Relaxed structures from a DFT study of the reaction MoO2Cl2 → MoO2Cl* + Cl* (dissociative adsorption) on bare Ni(111)

They can include metastable forms and reference structures, such as a clean host or a free molecule. Learned potentials proposed many of the starting structures, and made any amorphous part.

A slab (Cl2MoNi64O2, net moment 49.8 μB), relaxed in r2SCAN+rVV10 with the first 32 atoms held:
69
Lattice="9.8011 0 0 -4.9006 8.488 0 0 0 22.5" pbc="T T F"
Ni 0 1.415 6
Ni 2.45 1.415 6
Ni 4.901 1.415 6
Ni 7.351 1.415 6
Ni -1.225 3.537 6
Ni 1.225 3.537 6
Ni 3.675 3.537 6
Ni 6.126 3.537 6
Ni -2.45 5.659 6
Ni 0 5.659 6
Ni 2.45 5.659 6
Ni 4.901 5.659 6
Ni -3.675 7.781 6
Ni -1.225 7.781 6
Ni 1.225 7.781 6
Ni 3.675 7.781 6
Ni 1.225 0.707 8.001
Ni 3.675 0.707 8.001
Ni 6.126 0.707 8.001
Ni 8.576 0.707 8.001
Ni 0 2.829 8.001
Ni 2.45 2.829 8.001
Ni 4.901 2.829 8.001
Ni 7.351 2.829 8.001
Ni -1.225 4.951 8.001
Ni 1.225 4.951 8.001
Ni 3.675 4.951 8.001
Ni 6.126 4.951 8.001
Ni -2.45 7.073 8.001
Ni 0 7.073 8.001
Ni 2.45 7.073 8.001
Ni 4.901 7.073 8.001
Ni 0.007 0 9.995
Ni 4.902 0.028 10.025
Ni -1.209 2.117 10.002
Ni 1.215 2.125 10.012
Ni 3.673 2.118 9.967
Ni 6.127 2.116 9.992
Ni 0.024 4.234 10.015
Ni 2.462 4.229 10.027
Ni 7.349 4.233 10.012
Ni 4.911 4.253 9.963
Ni -3.665 6.377 9.998
Ni -1.213 6.371 9.992
Ni 1.229 6.364 9.983
Ni 3.675 6.371 9.994
Ni -2.456 8.464 9.974
Ni 2.459 8.48 9.996
Ni 2.426 1.361 11.898
Ni 7.351 1.415 11.944
Ni 3.714 3.583 11.95
Ni 4.918 5.663 11.935
Ni -0.016 1.412 12.027
Ni -1.221 3.546 11.98
Ni 6.17 3.56 11.993
Ni -2.425 5.652 11.979
Ni 0.007 5.662 11.974
Ni 2.445 5.671 11.965
Ni -3.668 7.751 12.031
Ni -1.216 7.758 11.993
Ni 1.218 7.77 11.973
Ni 3.649 7.766 12.017
Ni 4.911 1.403 12.051
Ni 1.245 3.54 12.14
O 4.659 2.722 13.541
Cl 4.823 8.428 13.851
Mo 3.047 1.937 14.004
Cl 1.41 3.515 14.559
O 3.178 0.582 14.995

A slab (Cl2MoNi64O2, net moment 49.7 μB), relaxed in r2SCAN+rVV10 with the first 32 atoms held:
69
Lattice="9.8011 0 0 -4.9006 8.488 0 0 0 22.5" pbc="T T F"
Ni 0 1.415 6
Ni 2.45 1.415 6
Ni 4.901 1.415 6
Ni 7.351 1.415 6
Ni -1.225 3.537 6
Ni 1.225 3.537 6
Ni 3.675 3.537 6
Ni 6.126 3.537 6
Ni -2.45 5.659 6
Ni 0 5.659 6
Ni 2.45 5.659 6
Ni 4.901 5.659 6
Ni -3.675 7.781 6
Ni -1.225 7.781 6
Ni 1.225 7.781 6
Ni 3.675 7.781 6
Ni 1.225 0.707 8.001
Ni 3.675 0.707 8.001
Ni 6.126 0.707 8.001
Ni 8.576 0.707 8.001
Ni 0 2.829 8.001
Ni 2.45 2.829 8.001
Ni 4.901 2.829 8.001
Ni 7.351 2.829 8.001
Ni -1.225 4.951 8.001
Ni 1.225 4.951 8.001
Ni 3.675 4.951 8.001
Ni 6.126 4.951 8.001
Ni -2.45 7.073 8.001
Ni 0 7.073 8.001
Ni 2.45 7.073 8.001
Ni 4.901 7.073 8.001
Ni 0.01 0.001 9.99
Ni 2.452 0.005 9.992
Ni 7.356 0.004 9.987
Ni -1.207 2.109 10.021
Ni 1.237 2.113 9.994
Ni 3.662 2.114 10.022
Ni 6.128 2.125 9.983
Ni 0.007 4.239 9.984
Ni 2.469 4.233 10.003
Ni 4.907 4.226 10.026
Ni 7.341 4.236 9.997
Ni -3.672 6.38 10.018
Ni -1.223 6.371 9.985
Ni 1.233 6.369 9.99
Ni 3.685 6.361 9.983
Ni 0 8.487 9.97
Ni -0.029 1.43 12.011
Ni 2.473 1.407 12.018
Ni 4.918 1.367 11.95
Ni 7.367 1.389 11.965
Ni -1.197 3.556 11.964
Ni 1.206 3.579 11.954
Ni -2.424 5.667 11.967
Ni 0.008 5.664 11.973
Ni 2.444 5.677 11.969
Ni 4.902 5.676 11.965
Ni -3.671 7.738 12.017
Ni -1.184 7.753 11.96
Ni 1.23 7.776 11.98
Ni 3.65 7.759 11.96
Ni 3.63 3.564 12.079
Ni 6.195 3.554 12.067
Cl 1.203 0.703 13.797
Mo 4.902 2.371 14.037
O 6.361 3.344 14.036
O 3.53 3.467 14.042
Cl 4.844 0.7 15.57

A slab (Cl2MoNi64O2, net moment 49.8 μB), relaxed in r2SCAN+rVV10 with the first 32 atoms held:
69
Lattice="9.8011 0 0 -4.9006 8.488 0 0 0 22.5" pbc="T T F"
Ni 0 1.415 6
Ni 2.45 1.415 6
Ni 4.901 1.415 6
Ni 7.351 1.415 6
Ni -1.225 3.537 6
Ni 1.225 3.537 6
Ni 3.675 3.537 6
Ni 6.126 3.537 6
Ni -2.45 5.659 6
Ni 0 5.659 6
Ni 2.45 5.659 6
Ni 4.901 5.659 6
Ni -3.675 7.781 6
Ni -1.225 7.781 6
Ni 1.225 7.781 6
Ni 3.675 7.781 6
Ni 1.225 0.707 8.001
Ni 3.675 0.707 8.001
Ni 6.126 0.707 8.001
Ni 8.576 0.707 8.001
Ni 0 2.829 8.001
Ni 2.45 2.829 8.001
Ni 4.901 2.829 8.001
Ni 7.351 2.829 8.001
Ni -1.225 4.951 8.001
Ni 1.225 4.951 8.001
Ni 3.675 4.951 8.001
Ni 6.126 4.951 8.001
Ni -2.45 7.073 8.001
Ni 0 7.073 8.001
Ni 2.45 7.073 8.001
Ni 4.901 7.073 8.001
Ni 2.454 0.005 9.986
Ni -1.213 2.117 9.983
Ni 1.242 2.124 10.013
Ni 3.667 2.118 9.988
Ni 6.119 2.118 9.983
Ni -2.448 4.245 9.986
Ni 0.019 4.234 10.006
Ni 2.448 4.245 10.02
Ni 4.901 4.243 9.967
Ni -1.214 6.372 9.996
Ni 1.244 6.354 10.015
Ni 3.673 6.358 10
Ni 6.118 6.369 10
Ni -4.887 8.478 9.998
Ni -0.005 8.48 10.002
Ni 2.454 8.483 9.98
Ni -0.04 1.409 11.951
Ni 2.475 1.406 12.013
Ni 4.934 1.428 11.965
Ni 7.348 1.419 11.97
Ni -1.251 3.53 11.969
Ni 3.726 3.522 11.956
Ni 6.135 3.535 11.977
Ni -2.444 5.626 11.959
Ni 4.929 5.65 11.957
Ni -0.013 5.662 11.959
Ni -3.687 7.768 12.013
Ni -1.204 7.764 12.015
Ni 1.23 7.804 11.968
Ni 3.676 7.806 11.965
Ni 1.173 3.508 12.077
Ni 2.463 5.722 12.081
Cl -2.462 8.46 13.825
O 1.203 3.355 14.034
Mo 2.835 4.003 14.039
O 2.696 5.75 14.047
Cl 4.246 3.123 15.581

A slab (Cl2MoNi64O2, net moment 49.7 μB), relaxed in r2SCAN+rVV10 with the first 32 atoms held:
69
Lattice="9.8011 0 0 -4.9006 8.488 0 0 0 22.5" pbc="T T F"
Ni 0 1.415 6
Ni 2.45 1.415 6
Ni 4.901 1.415 6
Ni 7.351 1.415 6
Ni -1.225 3.537 6
Ni 1.225 3.537 6
Ni 3.675 3.537 6
Ni 6.126 3.537 6
Ni -2.45 5.659 6
Ni 0 5.659 6
Ni 2.45 5.659 6
Ni 4.901 5.659 6
Ni -3.675 7.781 6
Ni -1.225 7.781 6
Ni 1.225 7.781 6
Ni 3.675 7.781 6
Ni 1.225 0.707 8.001
Ni 3.675 0.707 8.001
Ni 6.126 0.707 8.001
Ni 8.576 0.707 8.001
Ni 0 2.829 8.001
Ni 2.45 2.829 8.001
Ni 4.901 2.829 8.001
Ni 7.351 2.829 8.001
Ni -1.225 4.951 8.001
Ni 1.225 4.951 8.001
Ni 3.675 4.951 8.001
Ni 6.126 4.951 8.001
Ni -2.45 7.073 8.001
Ni 0 7.073 8.001
Ni 2.45 7.073 8.001
Ni 4.901 7.073 8.001
Ni 0 0.003 10.022
Ni 4.896 0.001 9.988
Ni -1.201 2.112 10.008
Ni 1.243 2.101 10.033
Ni 3.676 2.109 9.985
Ni 6.122 2.11 10.007
Ni -2.442 4.244 9.983
Ni 0.005 4.24 9.98
Ni 2.456 4.236 9.983
Ni 4.907 4.247 9.982
Ni -3.672 6.366 9.971
Ni -1.227 6.39 10.022
Ni 1.227 6.369 9.982
Ni 3.681 6.37 10
Ni -2.45 8.484 9.989
Ni 2.464 8.481 10.005
Ni 1.225 7.756 11.949
Ni 2.459 1.433 12.005
Ni 4.954 1.446 11.997
Ni 7.351 1.435 11.955
Ni 6.145 3.549 11.969
Ni -1.227 3.558 11.967
Ni 1.232 3.566 11.968
Ni 3.683 3.571 11.952
Ni -2.45 5.644 11.984
Ni -0.001 5.648 11.973
Ni 2.432 5.631 11.965
Ni 4.917 5.628 11.96
Ni -3.671 7.732 11.963
Ni -1.223 7.747 12.029
Ni 0.012 1.473 12.099
Ni 3.615 7.738 12.062
Cl 3.782 0.767 13.801
O 3.555 7.585 14.013
O 0.19 1.456 14.074
Mo -4.602 8.196 14.055
Cl -3.365 7.172 15.656

A slab (Cl2MoNi64O2, net moment 49.7 μB), relaxed in r2SCAN+rVV10 with the first 32 atoms held:
69
Lattice="9.8011 0 0 -4.9006 8.488 0 0 0 22.5" pbc="T T F"
Ni 0 1.415 6
Ni 2.45 1.415 6
Ni 4.901 1.415 6
Ni 7.351 1.415 6
Ni -1.225 3.537 6
Ni 1.225 3.537 6
Ni 3.675 3.537 6
Ni 6.126 3.537 6
Ni -2.45 5.659 6
Ni 0 5.659 6
Ni 2.45 5.659 6
Ni 4.901 5.659 6
Ni -3.675 7.781 6
Ni -1.225 7.781 6
Ni 1.225 7.781 6
Ni 3.675 7.781 6
Ni 1.225 0.707 8.001
Ni 3.675 0.707 8.001
Ni 6.126 0.707 8.001
Ni 8.576 0.707 8.001
Ni 0 2.829 8.001
Ni 2.45 2.829 8.001
Ni 4.901 2.829 8.001
Ni 7.351 2.829 8.001
Ni -1.225 4.951 8.001
Ni 1.225 4.951 8.001
Ni 3.675 4.951 8.001
Ni 6.126 4.951 8.001
Ni -2.45 7.073 8.001
Ni 0 7.073 8.001
Ni 2.45 7.073 8.001
Ni 4.901 7.073 8.001
Ni 2.451 0.016 10.023
Ni 4.901 0 9.971
Ni -1.218 2.118 9.984
Ni 1.239 2.116 9.995
Ni 3.673 2.118 9.992
Ni 6.122 2.117 9.985
Ni 0.021 4.234 10.02
Ni 2.455 4.234 9.99
Ni 4.89 4.234 10.018
Ni -2.448 4.257 9.999
Ni -3.656 6.37 10.027
Ni -1.226 6.361 9.984
Ni 1.224 6.359 9.986
Ni 3.684 6.36 9.984
Ni -4.882 8.477 10.003
Ni 2.451 8.48 9.99
Ni -0.047 1.41 11.954
Ni 2.469 1.399 12.018
Ni 4.945 1.392 11.961
Ni 7.35 1.406 11.973
Ni -1.228 3.503 11.964
Ni 6.132 3.509 11.967
Ni 1.198 3.554 12.012
Ni 3.715 3.554 12.016
Ni 4.886 5.649 11.965
Ni 0.03 5.657 11.964
Ni 2.456 5.692 11.96
Ni -1.175 7.787 11.952
Ni 1.232 7.778 11.98
Ni 3.655 7.777 11.97
Ni -2.432 5.59 12.072
Ni -3.722 7.808 12.078
Cl 2.443 2.851 13.797
O -2.191 5.551 14.044
Mo -2.063 7.3 14.039
O -3.693 7.952 14.04
Cl -0.642 8.181 15.572
